Relaxed structures from a DFT study of Ge (Fd-3m); under a constant hydrostatic pressure of 4 GPa, in tension along [100]

They can include metastable forms, forms that only their symmetry keeps from distorting, and reference structures, such as a clean host or a free molecule. Many lattices were held, and may come from another functional.

The crystal (Ge), relaxed in r2SCAN with its tensile strain held at 1% and its other strains free, under a hydrostatic pressure of 4 GPa:
{"group": "I4_1/amd", "origin": 2, "cell": {"a": 3.939, "c": 5.643}, "sites": [["Ge", "4b", 0, 0.25, 0.375]]}

The crystal (Ge), relaxed in r2SCAN with its tensile strain held at 2.5% and its other strains free, under a hydrostatic pressure of 4 GPa:
{"group": "I4_1/amd", "origin": 2, "cell": {"a": 3.923, "c": 5.727}, "sites": [["Ge", "4b", 0, 0.25, 0.375]]}

The crystal (Ge), relaxed in r2SCAN with its tensile strain held at 5% and its other strains free, under a hydrostatic pressure of 4 GPa:
{"group": "I4_1/amd", "origin": 2, "cell": {"a": 3.9, "c": 5.866}, "sites": [["Ge", "4b", 0, 0.25, 0.375]]}

The crystal (Ge), relaxed in r2SCAN with its tensile strain held at 7.5% and its other strains free, under a hydrostatic pressure of 4 GPa:
{"group": "I4_1/amd", "origin": 2, "cell": {"a": 3.877, "c": 6.006}, "sites": [["Ge", "4b", 0, 0.25, 0.375]]}

The crystal (Ge), relaxed in r2SCAN with its tensile strain held at 10% and its other strains free, under a hydrostatic pressure of 4 GPa:
{"group": "I4_1/amd", "origin": 2, "cell": {"a": 3.858, "c": 6.146}, "sites": [["Ge", "4b", 0, 0.25, 0.375]]}

The crystal (Ge), relaxed in r2SCAN with its tensile strain held at 12.5% and its other strains free, under a hydrostatic pressure of 4 GPa:
{"group": "I4_1/amd", "origin": 2, "cell": {"a": 3.839, "c": 6.285}, "sites": [["Ge", "4b", 0, 0.25, 0.375]]}

The crystal (Ge), relaxed in r2SCAN with its tensile strain held at 15% and its other strains free, under a hydrostatic pressure of 4 GPa:
{"group": "I4_1/amd", "origin": 2, "cell": {"a": 3.826, "c": 6.425}, "sites": [["Ge", "4b", 0, 0.25, 0.375]]}

The crystal (Ge), relaxed in r2SCAN with its tensile strain held at 17.5% and its other strains free, under a hydrostatic pressure of 4 GPa:
{"group": "I4_1/amd", "origin": 2, "cell": {"a": 3.808, "c": 6.565}, "sites": [["Ge", "4b", 0, 0.25, 0.375]]}

The crystal (Ge), relaxed in r2SCAN with its tensile strain held at 20% and its other strains free, under a hydrostatic pressure of 4 GPa:
{"group": "I4_1/amd", "origin": 2, "cell": {"a": 3.789, "c": 6.704}, "sites": [["Ge", "4b", 0, 0.25, 0.375]]}

The crystal (Ge), relaxed in r2SCAN with its tensile strain held at 22.5% and its other strains free, under a hydrostatic pressure of 4 GPa:
{"group": "I4_1/amd", "origin": 2, "cell": {"a": 3.771, "c": 6.844}, "sites": [["Ge", "4b", 0, 0.25, 0.375]]}

The crystal (Ge), relaxed in r2SCAN with its tensile strain held at 27.5% and its other strains free, under a hydrostatic pressure of 4 GPa:
{"group": "I4_1/amd", "origin": 2, "cell": {"a": 3.705, "c": 7.123}, "sites": [["Ge", "4b", 0, 0.25, 0.375]]}

The crystal (Ge), relaxed in r2SCAN with its tensile strain held at 25% and its other strains free, under a hydrostatic pressure of 4 GPa:
{"group": "I4_1/amd", "origin": 2, "cell": {"a": 3.744, "c": 6.984}, "sites": [["Ge", "4b", 0, 0.25, 0.375]]}

The crystal (Ge), relaxed in PBEsol with its tensile strain held at 1% and its other strains free, under a hydrostatic pressure of 4 GPa:
{"group": "I4_1/amd", "origin": 2, "cell": {"a": 3.932, "c": 5.633}, "sites": [["Ge", "4b", 0, 0.25, 0.375]]}

The crystal (Ge), relaxed in PBEsol with its tensile strain held at 2.5% and its other strains free, under a hydrostatic pressure of 4 GPa:
{"group": "I4_1/amd", "origin": 2, "cell": {"a": 3.915, "c": 5.717}, "sites": [["Ge", "4b", 0, 0.25, 0.375]]}

The crystal (Ge), relaxed in PBEsol with its tensile strain held at 5% and its other strains free, under a hydrostatic pressure of 4 GPa:
{"group": "I4_1/amd", "origin": 2, "cell": {"a": 3.888, "c": 5.856}, "sites": [["Ge", "4b", 0, 0.25, 0.375]]}

The crystal (Ge), relaxed in PBEsol with its tensile strain held at 7.5% and its other strains free, under a hydrostatic pressure of 4 GPa:
{"group": "I4_1/amd", "origin": 2, "cell": {"a": 3.864, "c": 5.996}, "sites": [["Ge", "4b", 0, 0.25, 0.375]]}

The crystal (Ge), relaxed in PBEsol with its tensile strain held at 10% and its other strains free, under a hydrostatic pressure of 4 GPa:
{"group": "I4_1/amd", "origin": 2, "cell": {"a": 3.845, "c": 6.135}, "sites": [["Ge", "4b", 0, 0.25, 0.375]]}

The crystal (Ge), relaxed in PBEsol with its tensile strain held at 12.5% and its other strains free, under a hydrostatic pressure of 4 GPa:
{"group": "I4_1/amd", "origin": 2, "cell": {"a": 3.824, "c": 6.275}, "sites": [["Ge", "4b", 0, 0.25, 0.375]]}

The crystal (Ge), relaxed in PBEsol with its tensile strain held at 15% and its other strains free, under a hydrostatic pressure of 4 GPa:
{"group": "I4_1/amd", "origin": 2, "cell": {"a": 3.802, "c": 6.414}, "sites": [["Ge", "4b", 0, 0.25, 0.375]]}

The crystal (Ge), relaxed in PBEsol with its tensile strain held at 17.5% and its other strains free, under a hydrostatic pressure of 4 GPa:
{"group": "I4_1/amd", "origin": 2, "cell": {"a": 3.781, "c": 6.553}, "sites": [["Ge", "4b", 0, 0.25, 0.375]]}

The crystal (Ge), relaxed in PBEsol with its tensile strain held at 20% and its other strains free, under a hydrostatic pressure of 4 GPa:
{"group": "I4_1/amd", "origin": 2, "cell": {"a": 3.76, "c": 6.693}, "sites": [["Ge", "4b", 0, 0.25, 0.375]]}

The crystal (Ge), relaxed in PBEsol with its tensile strain held at 25% and its other strains free, under a hydrostatic pressure of 4 GPa:
{"group": "I4_1/amd", "origin": 2, "cell": {"a": 3.688, "c": 6.972}, "sites": [["Ge", "4b", 0, 0.25, 0.375]]}

The crystal (Ge), relaxed in PBEsol with its tensile strain held at 22.5% and its other strains free, under a hydrostatic pressure of 4 GPa:
{"group": "I4_1/amd", "origin": 2, "cell": {"a": 3.728, "c": 6.832}, "sites": [["Ge", "4b", 0, 0.25, 0.375]]}

The crystal (Ge), relaxed in RPBE with its tensile strain held at 1% and its other strains free, under a hydrostatic pressure of 4 GPa:
{"group": "I4_1/amd", "origin": 2, "cell": {"a": 4.015, "c": 5.75}, "sites": [["Ge", "4b", 0, 0.25, 0.375]]}

The crystal (Ge), relaxed in RPBE with its tensile strain held at 2.5% and its other strains free, under a hydrostatic pressure of 4 GPa:
{"group": "I4_1/amd", "origin": 2, "cell": {"a": 3.998, "c": 5.836}, "sites": [["Ge", "4b", 0, 0.25, 0.375]]}

The crystal (Ge), relaxed in RPBE with its tensile strain held at 5% and its other strains free, under a hydrostatic pressure of 4 GPa:
{"group": "I4_1/amd", "origin": 2, "cell": {"a": 3.974, "c": 5.978}, "sites": [["Ge", "4b", 0, 0.25, 0.375]]}

The crystal (Ge), relaxed in RPBE with its tensile strain held at 7.5% and its other strains free, under a hydrostatic pressure of 4 GPa:
{"group": "I4_1/amd", "origin": 2, "cell": {"a": 3.953, "c": 6.12}, "sites": [["Ge", "4b", 0, 0.25, 0.375]]}

The crystal (Ge), relaxed in RPBE with its tensile strain held at 10% and its other strains free, under a hydrostatic pressure of 4 GPa:
{"group": "I4_1/amd", "origin": 2, "cell": {"a": 3.933, "c": 6.263}, "sites": [["Ge", "4b", 0, 0.25, 0.375]]}

The crystal (Ge), relaxed in RPBE with its tensile strain held at 12.5% and its other strains free, under a hydrostatic pressure of 4 GPa:
{"group": "I4_1/amd", "origin": 2, "cell": {"a": 3.914, "c": 6.405}, "sites": [["Ge", "4b", 0, 0.25, 0.375]]}

The crystal (Ge), relaxed in RPBE with its tensile strain held at 15% and its other strains free, under a hydrostatic pressure of 4 GPa:
{"group": "I4_1/amd", "origin": 2, "cell": {"a": 3.895, "c": 6.547}, "sites": [["Ge", "4b", 0, 0.25, 0.375]]}

The crystal (Ge), relaxed in RPBE with its tensile strain held at 17.5% and its other strains free, under a hydrostatic pressure of 4 GPa:
{"group": "I4_1/amd", "origin": 2, "cell": {"a": 3.875, "c": 6.689}, "sites": [["Ge", "4b", 0, 0.25, 0.375]]}

The crystal (Ge), relaxed in RPBE with its tensile strain held at 20% and its other strains free, under a hydrostatic pressure of 4 GPa:
{"group": "I4_1/amd", "origin": 2, "cell": {"a": 3.857, "c": 6.832}, "sites": [["Ge", "4b", 0, 0.25, 0.375]]}

The crystal (Ge), relaxed in RPBE with its tensile strain held at 22.5% and its other strains free, under a hydrostatic pressure of 4 GPa:
{"group": "I4_1/amd", "origin": 2, "cell": {"a": 3.836, "c": 6.974}, "sites": [["Ge", "4b", 0, 0.25, 0.375]]}

The crystal (Ge), relaxed in RPBE with its tensile strain held at 25% and its other strains free, under a hydrostatic pressure of 4 GPa:
{"group": "I4_1/amd", "origin": 2, "cell": {"a": 3.803, "c": 7.116}, "sites": [["Ge", "4b", 0, 0.25, 0.375]]}

The crystal (Ge), relaxed in RPBE with its tensile strain held at 27.5% and its other strains free, under a hydrostatic pressure of 4 GPa:
{"group": "I4_1/amd", "origin": 2, "cell": {"a": 3.755, "c": 7.259}, "sites": [["Ge", "4b", 0, 0.25, 0.375]]}

The crystal (Ge), relaxed in RPBE with its tensile strain held at 23.6% and its other strains free, under a hydrostatic pressure of 4 GPa:
{"group": "I4_1/amd", "origin": 2, "cell": {"a": 3.822, "c": 7.037}, "sites": [["Ge", "4b", 0, 0.25, 0.375]]}
